Relaxed structures from a DFT study of these cases:
- perovskite SrTiO3 with 1 Sr vacancy and 1 O vacancy in 8 formula units; lowest arrangement found, stress-free
- rutile TiO2; stress-free

They can include metastable forms, forms that only their symmetry keeps from distorting, and reference structures, such as a clean host or a free molecule. Many lattices were held, and may come from another functional. Learned potentials proposed many of the starting structures, and made any amorphous part.

A crystal, started in the perovskite structure (Sr7Ti8O23), relaxed in PBEsol with the lattice free:
{"group": "Cm", "cell": {"a": 10.988, "b": 10.984, "c": 7.774, "beta": 90.07}, "sites": [["O", "2a", 0.2487, 0, 0.9988], ["O", "2a", 0.2558, 0.5, 0.498], ["O", "2a", 0.2612, 0.5, 0.9984], ["O", "4b", 0.0081, 0.2419, 0.9975], ["O", "4b", 0.0083, 0.246, 0.498], ["O", "4b", 0.1333, 0.371, 0.253], ["O", "4b", 0.1335, 0.3711, 0.7433], ["O", "4b", 0.1358, 0.1207, 0.2671], ["O", "4b", 0.136, 0.1209, 0.7297], ["O", "4b", 0.3754, 0.123, 0.2823], ["O", "4b", 0.3761, 0.1232, 0.7161], ["O", "4b", 0.3808, 0.3742, 0.2465], ["O", "4b", 0.3809, 0.3744, 0.7491], ["Sr", "2a", 0.0105, 0.5, 0.5006], ["Sr", "2a", 0.4932, 0.5, 0.5005], ["Sr", "2a", 0.4933, 0.5, 0.0008], ["Sr", "4b", 0.2426, 0.2622, 0.0007], ["Sr", "4b", 0.2496, 0.2587, 0.5002], ["Ti", "2a", 0.2443, 0.5, 0.2465], ["Ti", "2a", 0.2451, 0.5, 0.7535], ["Ti", "2a", 0.2526, 0, 0.7671], ["Ti", "2a", 0.2528, 0, 0.231], ["Ti", "4b", 0.4962, 0.2459, 0.2552], ["Ti", "4b", 0.4963, 0.2454, 0.7518]]}

A crystal, started in the perovskite structure (Sr7Ti8O23), relaxed in r2SCAN+rVV10 with the lattice free:
{"group": "Cm", "cell": {"a": 10.994, "b": 10.997, "c": 7.787, "beta": 90.07}, "sites": [["O", "2a", 0.2454, 0.5, 0.0016], ["O", "2a", 0.2514, 0.5, 0.502], ["O", "2a", 0.2569, 0, 0.0012], ["O", "4b", 0.1259, 0.3742, 0.2509], ["O", "4b", 0.126, 0.374, 0.7534], ["O", "4b", 0.131, 0.1234, 0.283], ["O", "4b", 0.1316, 0.1232, 0.7186], ["O", "4b", 0.371, 0.1207, 0.2692], ["O", "4b", 0.3712, 0.1205, 0.7339], ["O", "4b", 0.3734, 0.3712, 0.2564], ["O", "4b", 0.3736, 0.3712, 0.7473], ["O", "4b", 0.4987, 0.2464, 0.5022], ["O", "4b", 0.4996, 0.2425, 0.0027], ["Sr", "2a", 0.0121, 0.5, 0.9993], ["Sr", "2a", 0.0131, 0.5, 0.4996], ["Sr", "2a", 0.4958, 0.5, 0.4995], ["Sr", "4b", 0.2563, 0.2588, 0.4998], ["Sr", "4b", 0.2619, 0.2611, 0.9993], ["Ti", "2a", 0.2527, 0, 0.7694], ["Ti", "2a", 0.253, 0, 0.2325], ["Ti", "2a", 0.2614, 0.5, 0.246], ["Ti", "2a", 0.2623, 0.5, 0.7541], ["Ti", "4b", 0.0094, 0.2455, 0.2477], ["Ti", "4b", 0.0095, 0.2462, 0.7448]]}

A crystal, started in the perovskite structure (Sr7Ti8O23), relaxed in LDA with the lattice free:
{"group": "Amm2", "cell": {"a": 7.7, "b": 10.882, "c": 10.875}, "sites": [["O", "2a", 0, 0, 0.2543], ["O", "2a", 0, 0, 0.7416], ["O", "2b", 0.5, 0, 0.2491], ["O", "4d", 0, 0.2409, 0.5019], ["O", "4e", 0.5, 0.2455, 0.5009], ["O", "8f", 0.2482, 0.1253, 0.3736], ["O", "8f", 0.2552, 0.1294, 0.1265], ["O", "8f", 0.2693, 0.1209, 0.6281], ["O", "8f", 0.2838, 0.1233, 0.8685], ["Sr", "2a", 0, 0, 0.4877], ["Sr", "2b", 0.5, 0, 0.0043], ["Sr", "2b", 0.5, 0, 0.4869], ["Sr", "4d", 0, 0.2381, 0.2375], ["Sr", "4e", 0.5, 0.2412, 0.2438], ["Ti", "4c", 0.2327, 0, 0.7471], ["Ti", "4c", 0.2464, 0, 0.2394], ["Ti", "8f", 0.2516, 0.2462, 0.9913]]}
